Relaxed crystal structures

HBO2 (Cc), relaxed in r2SCAN+D4:
{"group": "Cc", "cell": {"a": 5.685, "b": 5.787, "c": 4.225, "beta": 128.62}, "sites": [["B", "4a", 0, 0.8559, 0], ["O", "4a", 0.9282, 0.9081, 0.2788], ["O", "4a", 0.8123, 0.6842, 0.7081], ["H", "4a", 0.8699, 0.7824, 0.3774]]}

HBO2 (C2), relaxed in r2SCAN+D4:
{"group": "C2", "cell": {"a": 7.556, "b": 4.136, "c": 4.005, "beta": 119.1}, "sites": [["B", "4c", 0.1128, 0, 0.3577], ["O", "2a", 0, 0.837, 0], ["O", "2b", 0, 0.1633, 0.5], ["O", "4c", 0.2587, 0.237, 0.3424], ["H", "4c", 0.3222, 0.1686, 0.1918]]}

HBO2 (Cmc21), relaxed in r2SCAN+D4:
{"group": "Cmc2_1", "cell": {"a": 2.556, "b": 9.018, "c": 4.351}, "sites": [["B", "4a", 0, 0.0735, 0], ["O", "4a", 0, 0.0578, 0.326], ["O", "4a", 0, 0.6627, 0.9115], ["H", "4a", 0, 0.7743, 0.9316]]}

YO(OH) (P21/m), relaxed in r2SCAN+D4:
{"group": "P2_1/m", "cell": {"a": 5.949, "b": 3.628, "c": 4.292, "beta": 108.93}, "sites": [["Y", "2e", 0.1891, 0.25, 0.3319], ["O", "2e", 0.0511, 0.25, 0.7662], ["O", "2e", 0.5617, 0.25, 0.7511], ["H", "2e", 0.578, 0.25, 0.9814]]}

H2O (I41md), relaxed in r2SCAN+D4:
{"group": "I4_1md", "cell": {"a": 4.369, "c": 6.263}, "sites": [["O", "4a", 0, 0, 0], ["H", "8b", 0, 0.1809, 0.0948]]}

AlO(OH) (P63mc), relaxed in r2SCAN+D4:
{"group": "P6_3mc", "cell": {"a": 2.847, "c": 8.878}, "sites": [["Al", "2a", 0, 0, 0], ["O", "2b", "1/3", "2/3", 0.1176], ["O", "2b", "1/3", "2/3", 0.4016], ["H", "2b", "1/3", "2/3", 0.2337]]}

HBO2 (Cc), relaxed in r2SCAN+D4:
{"group": "Cc", "cell": {"a": 5.766, "b": 5.807, "c": 4.607, "beta": 134.11}, "sites": [["B", "4a", 0, 0.8654, 0], ["O", "4a", 0.8832, 0.9374, 0.2075], ["O", "4a", 0.8367, 0.6554, 0.7884], ["H", "4a", 0.6448, 0.9546, 0.0031]]}
